Relaxed structures from a DFT study of NH3 adsorbed on Ir(111) precovered with 1.9 (EtCp) per nm²

They can include metastable forms and reference structures, such as a clean host or a free molecule. Learned potentials proposed many of the starting structures, and made any amorphous part.

A slab (C21H30Ir150N), relaxed in rev-vdW-DF2 with the first 100 atoms held:
202
Lattice="13.643 0 0 -6.8215 11.8152 0 0 0 30" pbc="T T F"
Ir 1.364 0.788 6
Ir 4.093 0.788 6
Ir 6.821 0.788 6
Ir 9.55 0.788 6
Ir 12.279 0.788 6
Ir 0 3.151 6
Ir 2.729 3.151 6
Ir 5.457 3.151 6
Ir 8.186 3.151 6
Ir 10.914 3.151 6
Ir -1.364 5.514 6
Ir 1.364 5.514 6
Ir 4.093 5.514 6
Ir 6.822 5.514 6
Ir 9.55 5.514 6
Ir -2.729 7.877 6
Ir 0 7.877 6
Ir 2.729 7.877 6
Ir 5.457 7.877 6
Ir 8.186 7.877 6
Ir -4.093 10.24 6
Ir -1.364 10.24 6
Ir 1.364 10.24 6
Ir 4.093 10.24 6
Ir 6.822 10.24 6
Ir 0 0 8.228
Ir 2.729 0 8.228
Ir 5.457 0 8.228
Ir 8.186 0 8.228
Ir 10.914 0 8.228
Ir -1.364 2.363 8.228
Ir 1.364 2.363 8.228
Ir 4.093 2.363 8.228
Ir 6.822 2.363 8.228
Ir 9.55 2.363 8.228
Ir -2.729 4.726 8.228
Ir 0 4.726 8.228
Ir 2.729 4.726 8.228
Ir 5.457 4.726 8.228
Ir 8.186 4.726 8.228
Ir -4.093 7.089 8.228
Ir -1.364 7.089 8.228
Ir 1.364 7.089 8.228
Ir 4.093 7.089 8.228
Ir 6.821 7.089 8.228
Ir -5.457 9.452 8.228
Ir -2.729 9.452 8.228
Ir 0 9.452 8.228
Ir 2.729 9.452 8.228
Ir 5.457 9.452 8.228
Ir 0 1.575 10.456
Ir 2.729 1.575 10.456
Ir 5.457 1.575 10.456
Ir 8.186 1.575 10.456
Ir 10.914 1.575 10.456
Ir -1.364 3.938 10.456
Ir 1.364 3.938 10.456
Ir 4.093 3.938 10.456
Ir 6.822 3.938 10.456
Ir 9.55 3.938 10.456
Ir -2.729 6.301 10.456
Ir 0 6.301 10.456
Ir 2.729 6.301 10.456
Ir 5.457 6.301 10.456
Ir 8.186 6.301 10.456
Ir -4.093 8.665 10.456
Ir -1.364 8.665 10.456
Ir 1.364 8.665 10.456
Ir 4.093 8.665 10.456
Ir 6.821 8.665 10.456
Ir -5.457 11.027 10.456
Ir -2.729 11.027 10.456
Ir 0 11.027 10.456
Ir 2.729 11.027 10.456
Ir 5.457 11.027 10.456
Ir 1.364 0.788 12.684
Ir 4.093 0.788 12.684
Ir 6.821 0.788 12.684
Ir 9.55 0.788 12.684
Ir 12.279 0.788 12.684
Ir 0 3.151 12.684
Ir 2.729 3.151 12.684
Ir 5.457 3.151 12.684
Ir 8.186 3.151 12.684
Ir 10.914 3.151 12.684
Ir -1.364 5.514 12.684
Ir 1.364 5.514 12.684
Ir 4.093 5.514 12.684
Ir 6.822 5.514 12.684
Ir 9.55 5.514 12.684
Ir -2.729 7.877 12.684
Ir 0 7.877 12.684
Ir 2.729 7.877 12.684
Ir 5.457 7.877 12.684
Ir 8.186 7.877 12.684
Ir -4.093 10.24 12.684
Ir -1.364 10.24 12.684
Ir 1.364 10.24 12.684
Ir 4.093 10.24 12.684
Ir 6.822 10.24 12.684
Ir 10.912 0.001 14.901
Ir -1.365 2.389 14.906
Ir 1.364 2.359 14.881
Ir 4.093 2.368 14.91
Ir 6.826 2.361 14.882
Ir 9.554 2.383 14.902
Ir -2.729 4.726 14.913
Ir -0.018 4.722 14.913
Ir 2.733 4.723 14.911
Ir 5.453 4.724 14.91
Ir 8.199 4.722 14.913
Ir -4.088 7.094 14.919
Ir -1.368 7.09 14.918
Ir 1.361 7.104 14.912
Ir 4.095 7.091 14.882
Ir 6.827 7.104 14.912
Ir -2.728 9.445 14.919
Ir 2.708 9.443 14.903
Ir 5.481 9.439 14.908
Ir -5.457 9.453 14.912
Ir -0.001 9.452 14.913
Ir -6.803 11.802 14.904
Ir -4.102 11.805 14.91
Ir -1.352 11.804 14.915
Ir 1.344 11.801 14.905
Ir 10.912 1.54 17.045
Ir 0.035 6.275 17.043
Ir 8.148 6.285 17.04
Ir 2.759 11.043 17.044
Ir 5.427 11.047 17.042
Ir -2.724 11.069 17.04
Ir 0.016 1.585 17.056
Ir 2.719 1.589 17.071
Ir 5.468 1.589 17.069
Ir 8.169 1.588 17.062
Ir 1.366 3.923 17.067
Ir 6.814 3.923 17.068
Ir -2.731 6.303 17.127
Ir 2.742 6.306 17.066
Ir 5.44 6.304 17.072
Ir 4.089 8.646 17.056
Ir -4.093 8.665 17.127
Ir -1.366 8.665 17.128
Ir 4.089 3.941 17.172
Ir -1.33 3.917 17.333
Ir 9.521 3.924 17.277
Ir 6.781 8.646 17.331
Ir 1.391 8.652 17.281
Ir -5.462 11.059 17.279
Ir -0.003 11.072 17.33
C -2.768 5.764 19.18
C -0.882 8.905 19.18
C -4.544 8.965 19.179
C 10.156 3.481 19.314
N 4.094 3.938 19.325
C 9.697 4.843 19.259
C -1.578 4.865 19.297
C 0.503 8.344 19.261
C 7.724 8.386 19.296
C 1.455 9.421 19.316
C -4.749 10.445 19.259
C -0.697 10.385 19.296
C -6.158 10.733 19.314
C -1.989 3.485 19.395
C 6.737 9.434 19.393
C 0.703 10.717 19.394
H 6.828 1.669 19.692
H 0.757 2.716 19.695
H 4.041 2.97 19.66
H 4.959 4.376 19.659
H 3.283 4.468 19.663
H -0.636 5.233 19.708
H 8.735 5.17 19.658
H 0.698 7.347 19.66
H 7.57 7.387 19.707
H 4.675 7.457 19.687
H -1.485 11.019 19.707
H -3.983 11.112 19.657
H 9.027 0.381 19.793
H 12.19 1.446 19.791
H 9.585 2.668 19.765
H -2.786 6.65 19.827
H -1.642 8.448 19.827
H -3.768 8.535 19.825
H 2.444 9.332 19.768
H 4.709 10.004 19.8
H -6.574 11.634 19.768
C -1.327 2.436 20.265
C 5.499 9.389 20.266
C 1.282 11.814 20.265
C 7.164 1.151 20.606
C 0.14 2.679 20.609
C 4.964 8.001 20.603
H 6.273 0.796 21.15
H 5.716 7.399 21.138
H 0.524 1.869 21.248
H 7.674 1.886 21.248
H 11.728 2.401 21.204
H 0.273 3.627 21.155
H 5.772 9.907 21.209
H 1.603 11.321 21.205
H 4.077 8.077 21.251

A slab (C21H30Ir150N), relaxed in rev-vdW-DF2 with the first 100 atoms held:
202
Lattice="13.643 0 0 -6.8215 11.8152 0 0 0 30" pbc="T T F"
Ir 1.364 0.788 6
Ir 4.093 0.788 6
Ir 6.821 0.788 6
Ir 9.55 0.788 6
Ir 12.279 0.788 6
Ir 0 3.151 6
Ir 2.729 3.151 6
Ir 5.457 3.151 6
Ir 8.186 3.151 6
Ir 10.914 3.151 6
Ir -1.364 5.514 6
Ir 1.364 5.514 6
Ir 4.093 5.514 6
Ir 6.822 5.514 6
Ir 9.55 5.514 6
Ir -2.729 7.877 6
Ir 0 7.877 6
Ir 2.729 7.877 6
Ir 5.457 7.877 6
Ir 8.186 7.877 6
Ir -4.093 10.24 6
Ir -1.364 10.24 6
Ir 1.364 10.24 6
Ir 4.093 10.24 6
Ir 6.822 10.24 6
Ir 0 0 8.228
Ir 2.729 0 8.228
Ir 5.457 0 8.228
Ir 8.186 0 8.228
Ir 10.914 0 8.228
Ir -1.364 2.363 8.228
Ir 1.364 2.363 8.228
Ir 4.093 2.363 8.228
Ir 6.822 2.363 8.228
Ir 9.55 2.363 8.228
Ir -2.729 4.726 8.228
Ir 0 4.726 8.228
Ir 2.729 4.726 8.228
Ir 5.457 4.726 8.228
Ir 8.186 4.726 8.228
Ir -4.093 7.089 8.228
Ir -1.364 7.089 8.228
Ir 1.364 7.089 8.228
Ir 4.093 7.089 8.228
Ir 6.821 7.089 8.228
Ir -5.457 9.452 8.228
Ir -2.729 9.452 8.228
Ir 0 9.452 8.228
Ir 2.729 9.452 8.228
Ir 5.457 9.452 8.228
Ir 0 1.575 10.456
Ir 2.729 1.575 10.456
Ir 5.457 1.575 10.456
Ir 8.186 1.575 10.456
Ir 10.914 1.575 10.456
Ir -1.364 3.938 10.456
Ir 1.364 3.938 10.456
Ir 4.093 3.938 10.456
Ir 6.822 3.938 10.456
Ir 9.55 3.938 10.456
Ir -2.729 6.301 10.456
Ir 0 6.301 10.456
Ir 2.729 6.301 10.456
Ir 5.457 6.301 10.456
Ir 8.186 6.301 10.456
Ir -4.093 8.665 10.456
Ir -1.364 8.665 10.456
Ir 1.364 8.665 10.456
Ir 4.093 8.665 10.456
Ir 6.821 8.665 10.456
Ir -5.457 11.027 10.456
Ir -2.729 11.027 10.456
Ir 0 11.027 10.456
Ir 2.729 11.027 10.456
Ir 5.457 11.027 10.456
Ir 1.364 0.788 12.684
Ir 4.093 0.788 12.684
Ir 6.821 0.788 12.684
Ir 9.55 0.788 12.684
Ir 12.279 0.788 12.684
Ir 0 3.151 12.684
Ir 2.729 3.151 12.684
Ir 5.457 3.151 12.684
Ir 8.186 3.151 12.684
Ir 10.914 3.151 12.684
Ir -1.364 5.514 12.684
Ir 1.364 5.514 12.684
Ir 4.093 5.514 12.684
Ir 6.822 5.514 12.684
Ir 9.55 5.514 12.684
Ir -2.729 7.877 12.684
Ir 0 7.877 12.684
Ir 2.729 7.877 12.684
Ir 5.457 7.877 12.684
Ir 8.186 7.877 12.684
Ir -4.093 10.24 12.684
Ir -1.364 10.24 12.684
Ir 1.364 10.24 12.684
Ir 4.093 10.24 12.684
Ir 6.822 10.24 12.684
Ir 2.73 0.009 14.902
Ir 8.189 0.015 14.905
Ir 10.911 0.021 14.908
Ir 13.64 0.002 14.88
Ir 1.369 2.366 14.911
Ir 4.085 2.365 14.913
Ir 6.832 2.356 14.91
Ir 9.551 2.361 14.912
Ir 12.261 2.358 14.912
Ir -0.005 4.736 14.897
Ir 2.732 4.735 14.897
Ir 5.463 4.745 14.918
Ir 8.193 4.723 14.899
Ir 10.909 4.731 14.932
Ir -4.073 7.076 14.91
Ir -1.367 7.089 14.913
Ir 1.361 7.086 14.914
Ir 4.094 7.091 14.911
Ir 6.804 7.076 14.912
Ir -2.706 9.437 14.905
Ir -0.011 9.442 14.913
Ir 5.435 9.439 14.907
Ir 8.186 9.445 14.892
Ir 2.736 9.452 14.915
Ir -1.358 11.813 14.882
Ir -1.328 3.912 17.043
Ir -4.123 8.684 17.042
Ir 1.359 8.707 17.038
Ir 6.853 8.689 17.049
Ir 2.726 11.02 17.046
Ir 0.002 1.564 17.067
Ir 5.448 1.562 17.067
Ir 1.364 3.941 17.069
Ir 4.096 3.919 17.059
Ir 6.802 3.946 17.052
Ir 9.541 3.945 17.133
Ir 0.011 6.286 17.133
Ir 2.723 6.28 17.127
Ir 8.186 6.295 17.058
Ir -5.464 11.014 17.067
Ir -2.728 11.04 17.055
Ir -0.026 11.045 17.07
Ir 5.486 11.038 17.058
Ir 2.723 1.571 17.163
Ir 10.949 1.546 17.342
Ir 8.154 1.568 17.279
Ir -2.747 6.311 17.279
Ir 5.493 6.288 17.338
Ir -1.362 8.716 17.326
Ir 4.088 8.694 17.261
C 9.537 3.393 19.185
C -0.47 6.562 19.18
C 3.17 6.587 19.179
C 3.344 8.071 19.245
C 8.76 1.13 19.318
N 2.711 1.554 19.319
C 8.338 2.502 19.262
C 10.706 2.466 19.301
C -1.856 6.01 19.258
C 4.555 6.037 19.305
C -2.804 7.09 19.317
C -0.647 8.042 19.29
C 4.747 8.386 19.301
C 10.257 1.099 19.4
C 5.516 7.107 19.397
C -2.046 8.383 19.392
H 2.139 0.767 19.643
H 7.38 2.858 19.646
H 2.561 8.725 19.635
H 6.1 11.747 19.607
H 3.672 1.452 19.664
H 2.309 2.436 19.653
H 11.654 2.801 19.727
H -2.041 5.018 19.668
H 4.725 5.042 19.721
H 7.624 5.251 19.66
H 0.145 8.675 19.695
H -1.271 11.122 19.71
H 8.168 0.329 19.766
H 9.539 4.28 19.828
H 0.288 6.093 19.821
H 2.398 6.138 19.817
H -3.794 7.008 19.771
H 7.507 7.776 19.83
H 5.157 9.29 19.753
H -3.514 9.902 19.778
H 3.753 10.869 19.927
C 10.861 0.049 20.305
C 6.742 7.118 20.283
C -2.609 9.49 20.26
C 12.364 0.116 20.541
C 7.332 5.753 20.596
C -1.64 10.614 20.617
H 12.669 1.103 20.924
H 6.61 5.108 21.121
H 8.222 5.846 21.238
H 6.433 7.613 21.226
H -2.955 9.004 21.195
H -0.77 10.237 21.177
H 10.34 0.163 21.278
H 5.85 11.176 21.282
H -2.139 11.362 21.255

A slab (C21H30Ir150N), relaxed in rev-vdW-DF2 with the first 100 atoms held:
202
Lattice="13.643 0 0 -6.8215 11.8152 0 0 0 30" pbc="T T F"
Ir 1.364 0.788 6
Ir 4.093 0.788 6
Ir 6.821 0.788 6
Ir 9.55 0.788 6
Ir 12.279 0.788 6
Ir 0 3.151 6
Ir 2.729 3.151 6
Ir 5.457 3.151 6
Ir 8.186 3.151 6
Ir 10.914 3.151 6
Ir -1.364 5.514 6
Ir 1.364 5.514 6
Ir 4.093 5.514 6
Ir 6.822 5.514 6
Ir 9.55 5.514 6
Ir -2.729 7.877 6
Ir 0 7.877 6
Ir 2.729 7.877 6
Ir 5.457 7.877 6
Ir 8.186 7.877 6
Ir -4.093 10.24 6
Ir -1.364 10.24 6
Ir 1.364 10.24 6
Ir 4.093 10.24 6
Ir 6.822 10.24 6
Ir 0 0 8.228
Ir 2.729 0 8.228
Ir 5.457 0 8.228
Ir 8.186 0 8.228
Ir 10.914 0 8.228
Ir -1.364 2.363 8.228
Ir 1.364 2.363 8.228
Ir 4.093 2.363 8.228
Ir 6.822 2.363 8.228
Ir 9.55 2.363 8.228
Ir -2.729 4.726 8.228
Ir 0 4.726 8.228
Ir 2.729 4.726 8.228
Ir 5.457 4.726 8.228
Ir 8.186 4.726 8.228
Ir -4.093 7.089 8.228
Ir -1.364 7.089 8.228
Ir 1.364 7.089 8.228
Ir 4.093 7.089 8.228
Ir 6.821 7.089 8.228
Ir -5.457 9.452 8.228
Ir -2.729 9.452 8.228
Ir 0 9.452 8.228
Ir 2.729 9.452 8.228
Ir 5.457 9.452 8.228
Ir 0 1.575 10.456
Ir 2.729 1.575 10.456
Ir 5.457 1.575 10.456
Ir 8.186 1.575 10.456
Ir 10.914 1.575 10.456
Ir -1.364 3.938 10.456
Ir 1.364 3.938 10.456
Ir 4.093 3.938 10.456
Ir 6.822 3.938 10.456
Ir 9.55 3.938 10.456
Ir -2.729 6.301 10.456
Ir 0 6.301 10.456
Ir 2.729 6.301 10.456
Ir 5.457 6.301 10.456
Ir 8.186 6.301 10.456
Ir -4.093 8.665 10.456
Ir -1.364 8.665 10.456
Ir 1.364 8.665 10.456
Ir 4.093 8.665 10.456
Ir 6.821 8.665 10.456
Ir -5.457 11.027 10.456
Ir -2.729 11.027 10.456
Ir 0 11.027 10.456
Ir 2.729 11.027 10.456
Ir 5.457 11.027 10.456
Ir 1.364 0.788 12.684
Ir 4.093 0.788 12.684
Ir 6.821 0.788 12.684
Ir 9.55 0.788 12.684
Ir 12.279 0.788 12.684
Ir 0 3.151 12.684
Ir 2.729 3.151 12.684
Ir 5.457 3.151 12.684
Ir 8.186 3.151 12.684
Ir 10.914 3.151 12.684
Ir -1.364 5.514 12.684
Ir 1.364 5.514 12.684
Ir 4.093 5.514 12.684
Ir 6.822 5.514 12.684
Ir 9.55 5.514 12.684
Ir -2.729 7.877 12.684
Ir 0 7.877 12.684
Ir 2.729 7.877 12.684
Ir 5.457 7.877 12.684
Ir 8.186 7.877 12.684
Ir -4.093 10.24 12.684
Ir -1.364 10.24 12.684
Ir 1.364 10.24 12.684
Ir 4.093 10.24 12.684
Ir 6.822 10.24 12.684
Ir 2.724 0.005 14.915
Ir 8.189 0.014 14.911
Ir 10.928 0.008 14.927
Ir 1.364 2.356 14.914
Ir 4.088 2.361 14.904
Ir 6.846 2.355 14.906
Ir 9.549 2.367 14.914
Ir 12.267 2.36 14.898
Ir -0.004 4.74 14.91
Ir 2.724 4.727 14.881
Ir 5.464 4.729 14.892
Ir 8.208 4.716 14.909
Ir 10.906 4.73 14.933
Ir -4.086 7.084 14.899
Ir -1.362 7.09 14.913
Ir 1.347 7.081 14.904
Ir 4.095 7.1 14.897
Ir 6.83 7.106 14.917
Ir -2.713 9.445 14.913
Ir -0.011 9.442 14.902
Ir 8.17 9.443 14.911
Ir 2.732 9.456 14.901
Ir 5.46 9.454 14.91
Ir -1.357 11.814 14.877
Ir 6.804 11.804 14.906
Ir -1.326 3.917 17.042
Ir 6.789 3.954 17.043
Ir -4.1 8.672 17.046
Ir 1.384 8.675 17.039
Ir -5.437 11.038 17.048
Ir 2.693 11.01 17.036
Ir -0.004 1.585 17.069
Ir 5.447 1.564 17.056
Ir 10.93 1.582 17.138
Ir 1.377 3.943 17.07
Ir 4.097 3.956 17.07
Ir -2.743 6.32 17.145
Ir 2.741 6.275 17.066
Ir 5.452 6.261 17.058
Ir 8.192 6.308 17.067
Ir 4.061 8.642 17.128
Ir -2.722 11.041 17.069
Ir -0.023 11.046 17.065
Ir 2.733 1.581 17.16
Ir 8.143 1.56 17.308
Ir 9.537 3.957 17.284
Ir 0.027 6.289 17.282
Ir 6.845 8.633 17.305
Ir -1.366 8.708 17.305
Ir 5.464 11.032 17.277
C 10.425 1.849 19.187
C -2.231 6.597 19.195
C 4.531 8.907 19.178
C 9.044 1.277 19.278
N 2.754 1.617 19.316
C 10.224 3.329 19.269
C 8.819 3.627 19.322
C -0.849 6.017 19.27
C 0.118 7.08 19.314
C -2.02 8.075 19.288
C 5.902 8.325 19.273
C 4.739 10.385 19.26
C 6.147 10.671 19.323
C 8.062 2.333 19.36
C -0.614 8.386 19.357
C 6.892 9.37 19.367
H 3.354 2.39 19.626
H 8.858 0.284 19.697
H 3.122 0.727 19.669
H 1.799 1.768 19.657
H 10.998 3.976 19.68
H -0.657 5.021 19.674
H 6.064 7.32 19.67
H -2.784 8.73 19.71
H 3.971 11.041 19.667
H 11.202 1.421 19.835
H 8.399 4.533 19.765
H -3.003 6.166 19.848
H 1.114 6.98 19.751
H 3.749 8.467 19.811
H 0.981 9.742 19.831
H 6.562 11.571 19.782
H 6.298 1.266 19.937
H 6.099 3.023 19.88
H -4.752 9.981 19.853
H -0.633 10.454 19.916
H 8.592 8.244 19.996
C 6.796 2.221 20.177
C 8.149 9.235 20.191
C -0.057 9.544 20.152
C 7.096 2.303 21.681
C -0.1 9.26 21.66
C 7.867 9.402 21.69
H 7.586 3.254 21.939
H 0.488 8.366 21.918
H 7.439 10.392 21.911
H 7.763 1.485 21.995
H 7.152 8.644 22.043
H -1.134 9.091 22.001
H 0.311 10.109 22.228
H 6.169 2.231 22.27
H -4.851 9.296 22.276

A slab (C21H30Ir150N), relaxed in rev-vdW-DF2 with the first 100 atoms held:
202
Lattice="13.643 0 0 -6.8215 11.8152 0 0 0 30" pbc="T T F"
Ir 1.364 0.788 6
Ir 4.093 0.788 6
Ir 6.821 0.788 6
Ir 9.55 0.788 6
Ir 12.279 0.788 6
Ir 0 3.151 6
Ir 2.729 3.151 6
Ir 5.457 3.151 6
Ir 8.186 3.151 6
Ir 10.914 3.151 6
Ir -1.364 5.514 6
Ir 1.364 5.514 6
Ir 4.093 5.514 6
Ir 6.822 5.514 6
Ir 9.55 5.514 6
Ir -2.729 7.877 6
Ir 0 7.877 6
Ir 2.729 7.877 6
Ir 5.457 7.877 6
Ir 8.186 7.877 6
Ir -4.093 10.24 6
Ir -1.364 10.24 6
Ir 1.364 10.24 6
Ir 4.093 10.24 6
Ir 6.822 10.24 6
Ir 0 0 8.228
Ir 2.729 0 8.228
Ir 5.457 0 8.228
Ir 8.186 0 8.228
Ir 10.914 0 8.228
Ir -1.364 2.363 8.228
Ir 1.364 2.363 8.228
Ir 4.093 2.363 8.228
Ir 6.822 2.363 8.228
Ir 9.55 2.363 8.228
Ir -2.729 4.726 8.228
Ir 0 4.726 8.228
Ir 2.729 4.726 8.228
Ir 5.457 4.726 8.228
Ir 8.186 4.726 8.228
Ir -4.093 7.089 8.228
Ir -1.364 7.089 8.228
Ir 1.364 7.089 8.228
Ir 4.093 7.089 8.228
Ir 6.821 7.089 8.228
Ir -5.457 9.452 8.228
Ir -2.729 9.452 8.228
Ir 0 9.452 8.228
Ir 2.729 9.452 8.228
Ir 5.457 9.452 8.228
Ir 0 1.575 10.456
Ir 2.729 1.575 10.456
Ir 5.457 1.575 10.456
Ir 8.186 1.575 10.456
Ir 10.914 1.575 10.456
Ir -1.364 3.938 10.456
Ir 1.364 3.938 10.456
Ir 4.093 3.938 10.456
Ir 6.822 3.938 10.456
Ir 9.55 3.938 10.456
Ir -2.729 6.301 10.456
Ir 0 6.301 10.456
Ir 2.729 6.301 10.456
Ir 5.457 6.301 10.456
Ir 8.186 6.301 10.456
Ir -4.093 8.665 10.456
Ir -1.364 8.665 10.456
Ir 1.364 8.665 10.456
Ir 4.093 8.665 10.456
Ir 6.821 8.665 10.456
Ir -5.457 11.027 10.456
Ir -2.729 11.027 10.456
Ir 0 11.027 10.456
Ir 2.729 11.027 10.456
Ir 5.457 11.027 10.456
Ir 1.364 0.788 12.684
Ir 4.093 0.788 12.684
Ir 6.821 0.788 12.684
Ir 9.55 0.788 12.684
Ir 12.279 0.788 12.684
Ir 0 3.151 12.684
Ir 2.729 3.151 12.684
Ir 5.457 3.151 12.684
Ir 8.186 3.151 12.684
Ir 10.914 3.151 12.684
Ir -1.364 5.514 12.684
Ir 1.364 5.514 12.684
Ir 4.093 5.514 12.684
Ir 6.822 5.514 12.684
Ir 9.55 5.514 12.684
Ir -2.729 7.877 12.684
Ir 0 7.877 12.684
Ir 2.729 7.877 12.684
Ir 5.457 7.877 12.684
Ir 8.186 7.877 12.684
Ir -4.093 10.24 12.684
Ir -1.364 10.24 12.684
Ir 1.364 10.24 12.684
Ir 4.093 10.24 12.684
Ir 6.822 10.24 12.684
Ir 5.456 0 14.89
Ir 8.194 0.002 14.896
Ir 10.92 0.016 14.914
Ir 1.371 2.357 14.913
Ir 4.088 2.359 14.907
Ir 6.836 2.359 14.893
Ir 9.555 2.364 14.913
Ir 12.266 2.356 14.904
Ir 0 4.731 14.899
Ir 2.732 4.745 14.91
Ir 5.462 4.729 14.88
Ir 8.206 4.726 14.919
Ir 10.906 4.72 14.905
Ir -4.093 7.109 14.911
Ir -1.361 7.091 14.898
Ir 1.368 7.092 14.909
Ir 4.078 7.084 14.901
Ir 6.824 7.109 14.907
Ir -2.745 9.438 14.917
Ir 0.016 9.45 14.915
Ir 2.714 9.446 14.908
Ir 5.461 9.441 14.913
Ir -5.455 9.45 14.909
Ir -6.817 11.813 14.897
Ir -4.096 11.814 14.923
Ir -1.34 3.95 17.048
Ir 6.793 3.949 17.05
Ir 4.096 8.668 17.044
Ir 0.001 1.576 17.064
Ir 5.464 1.575 17.073
Ir 1.359 3.918 17.051
Ir 4.119 3.95 17.066
Ir -2.719 6.31 17.058
Ir -0.016 6.281 17.134
Ir 5.455 6.279 17.055
Ir 8.179 6.288 17.05
Ir -1.385 8.678 17.055
Ir -5.467 11.046 17.131
Ir -2.686 11.036 17.058
Ir -0.01 11.046 17.069
Ir 2.726 11.014 17.052
Ir 5.439 11.037 17.051
Ir 2.736 1.589 17.151
Ir 8.152 1.563 17.166
Ir 10.924 1.55 17.281
Ir 9.542 3.964 17.267
Ir 2.759 6.276 17.336
Ir 1.355 8.682 17.273
Ir 6.792 8.653 17.264
Ir -4.065 8.655 17.354
C 8.644 1.867 19.23
C 8.884 3.356 19.248
C 0.454 6.569 19.181
C 6.93 9.591 19.244
C -5.528 10.505 19.181
C 10.032 1.284 19.275
N 2.829 1.659 19.306
C 11.016 2.332 19.311
C 10.296 3.634 19.299
C 1.835 6.013 19.298
C 0.633 8.054 19.256
C 7.383 8.227 19.304
C 2.036 8.363 19.316
C -4.341 9.6 19.311
C 2.802 7.077 19.401
C 8.876 8.225 19.405
H 0.257 11.265 19.538
H 3.436 2.445 19.562
H 5.035 5.247 19.644
H -2.122 7.247 19.627
H -0.147 8.711 19.644
H 5.968 9.935 19.63
H 10.211 0.284 19.676
H 3.234 0.791 19.672
H 1.89 1.805 19.69
H 12.01 2.232 19.749
H 8.122 4.018 19.668
H 10.739 4.528 19.739
H 1.997 5.019 19.717
H -3.401 9.958 19.738
H -0.312 6.115 19.819
H 6.818 7.408 19.751
H 2.441 9.271 19.767
H -5.573 11.38 19.844
H 9.247 6.181 19.901
H 4.763 7.767 19.885
H 6.672 1.888 20.055
C 7.642 1.415 20.291
C 4.02 7.065 20.297
C 9.479 7.178 20.312
C 0.628 11.73 20.472
C 4.661 5.71 20.573
C -2.675 7.311 20.578
H 1.567 11.223 20.747
H 3.943 5.014 21.036
H -2.428 8.275 21.051
H -2.322 6.512 21.247
H 7.975 1.847 21.259
H 5.508 5.819 21.269
H 8.924 7.249 21.271
H 3.688 7.506 21.259
H -0.106 11.525 21.267
